Relaxed structures: I4/mmm In(101) on P63/mmc ZrNi3(0001)

7 cells of In(101) on 3 of ZrNi3(0001), with [1-5-1] along [1-100]; the film is strained by +3.9% and +3.2% in the plane and −6.0% along its normal. The learned potential PET-MAD placed the film on the substrate, for up to three pairs of terminations. DFT then relaxed up to 6 Å on each side of the interface, with the rest of the substrate held and the rest of the film rigid, and the same atoms of each slab alone.

The interface (In35Ni54Zr18), relaxed in r2SCAN+rVV10:
107
Lattice="0 9.0903 0 -7.8724 -4.5451 0 0 0 38.4" pbc="T T F"
Zr -7.87 -1.513 7.632
Zr -2.622 -1.513 7.632
Zr -5.246 3.032 7.632
Ni -5.248 -1.495 7.681
Ni -3.953 0.746 7.68
Ni -6.544 0.751 7.679
Ni -1.296 0.751 7.679
Ni -2.624 3.05 7.681
Ni -6.577 5.291 7.68
Ni -3.92 5.296 7.679
Ni -1.328 5.291 7.68
Ni 0 7.596 7.681
Ni -6.484 -0.712 9.739
Ni -4.012 -0.713 9.738
Ni -1.236 -0.712 9.739
Ni -5.248 1.429 9.737
Ni 0.001 1.429 9.737
Ni -6.636 3.832 9.738
Ni -3.86 3.833 9.739
Ni -1.388 3.832 9.738
Ni -2.623 5.974 9.737
Zr -5.248 -3.029 9.756
Zr -2.624 1.516 9.756
Zr 0 6.061 9.756
Ni -6.655 -3.842 11.877
Zr -2.624 -1.515 11.864
Ni -5.248 -1.404 11.877
Ni -6.466 0.703 11.876
Ni -4.031 0.703 11.877
Ni -1.217 0.703 11.876
Zr -5.248 3.03 11.864
Zr 0 3.03 11.864
Ni -2.624 3.141 11.877
Ni -3.842 5.249 11.876
Ni -1.407 5.248 11.877
Ni 0 7.686 11.877
Ni -6.463 -0.704 13.997
Ni -4.029 -0.705 13.998
Ni -5.248 1.395 13.998
Ni 0 1.4 13.997
Zr -2.624 1.512 14
Ni -6.655 3.839 13.998
Ni -3.836 3.84 13.995
Ni -1.406 3.839 14.002
Ni -2.621 5.944 13.994
Zr -5.248 6.058 13.989
Zr 0 6.057 13.997
Ni -1.211 8.389 13.997
Zr -5.243 3.018 16.049
Zr -2.615 7.57 16.047
Zr -7.865 -1.523 16.056
Ni -5.238 -1.435 16.141
Ni -6.631 5.246 16.142
Ni -3.854 5.249 16.137
Ni -6.492 0.715 16.162
Ni -3.991 0.717 16.161
Ni -1.246 0.715 16.165
Ni -7.868 3.091 16.153
Ni -2.617 3.092 16.154
Ni -1.368 5.255 16.153
Ni -7.854 -3.098 18.187
Ni -6.49 -0.745 18.185
Ni -3.955 -0.747 18.172
Ni -5.238 1.468 18.186
Ni -6.586 3.786 18.17
Ni -3.903 3.792 18.173
Ni -1.342 3.794 18.165
Ni -2.619 6.013 18.17
Ni -1.266 8.334 18.177
Zr -5.235 6.047 18.28
Zr -7.867 1.49 18.413
Zr -2.612 1.505 18.438
In -7.843 -1.524 20.255
In -5.239 3.02 20.306
In -2.61 7.555 20.294
In -5.194 -0.015 20.429
In -7.843 4.5 20.412
In -2.626 4.539 20.377
In -2.493 1.686 21.879
In -0.087 5.67 22.044
In -4.295 -1.804 22.914
In -5.968 4.369 22.942
In -7.514 -2.057 23.138
In -1.324 8.219 23.187
In -5.125 1.343 23.302
In -2.731 4.47 23.346
In -5.607 -2.274 25.815
In -3.358 0.324 25.815
In -6.732 0.973 25.815
In -1.109 2.921 25.815
In -4.482 3.57 25.815
In -7.856 4.219 25.815
In -2.233 6.167 25.815
In -7.456 -2.923 28.309
In -1.833 -0.975 28.309
In -5.207 -0.325 28.309
In -2.957 2.272 28.309
In -6.331 2.921 28.309
In -0.708 4.869 28.309
In -4.082 5.518 28.309
In -3.694 -1.618 30.925
In -7.068 -0.969 30.925
In -1.444 0.979 30.925
In -4.818 1.629 30.925
In -2.569 4.226 30.925
In -5.943 4.875 30.925
In -0.32 6.823 30.925

The strained slab of I4/mmm In(101) alone (In35), relaxed in r2SCAN+rVV10:
35
Lattice="0 9.0903 0 -7.8724 -4.5451 0 0 0 24" pbc="T T F"
In -7.556 -2.858 6.882
In -1.933 -0.91 6.882
In -5.306 -0.261 6.882
In -3.057 2.337 6.882
In -6.431 2.986 6.882
In -0.808 4.934 6.882
In -4.182 5.583 6.882
In -3.754 -1.716 9.457
In -7.128 -1.067 9.457
In -1.505 0.881 9.457
In -4.879 1.53 9.457
In -2.63 4.127 9.457
In -6.003 4.777 9.457
In -0.38 6.724 9.457
In -5.647 -2.444 11.997
In -3.398 0.153 11.997
In -6.772 0.802 11.997
In -1.149 2.75 11.997
In -4.522 3.399 11.997
In -2.273 5.997 11.997
In -0.024 8.594 11.997
In -7.496 -3.093 14.491
In -5.247 -0.496 14.491
In -2.997 2.101 14.491
In -6.371 2.751 14.491
In -0.748 4.698 14.491
In -4.122 5.348 14.491
In -1.873 7.945 14.491
In -3.734 -1.789 17.108
In -7.108 -1.139 17.108
In -1.484 0.809 17.108
In -4.858 1.458 17.108
In -2.609 4.055 17.108
In -5.983 4.704 17.108
In -0.36 6.652 17.108
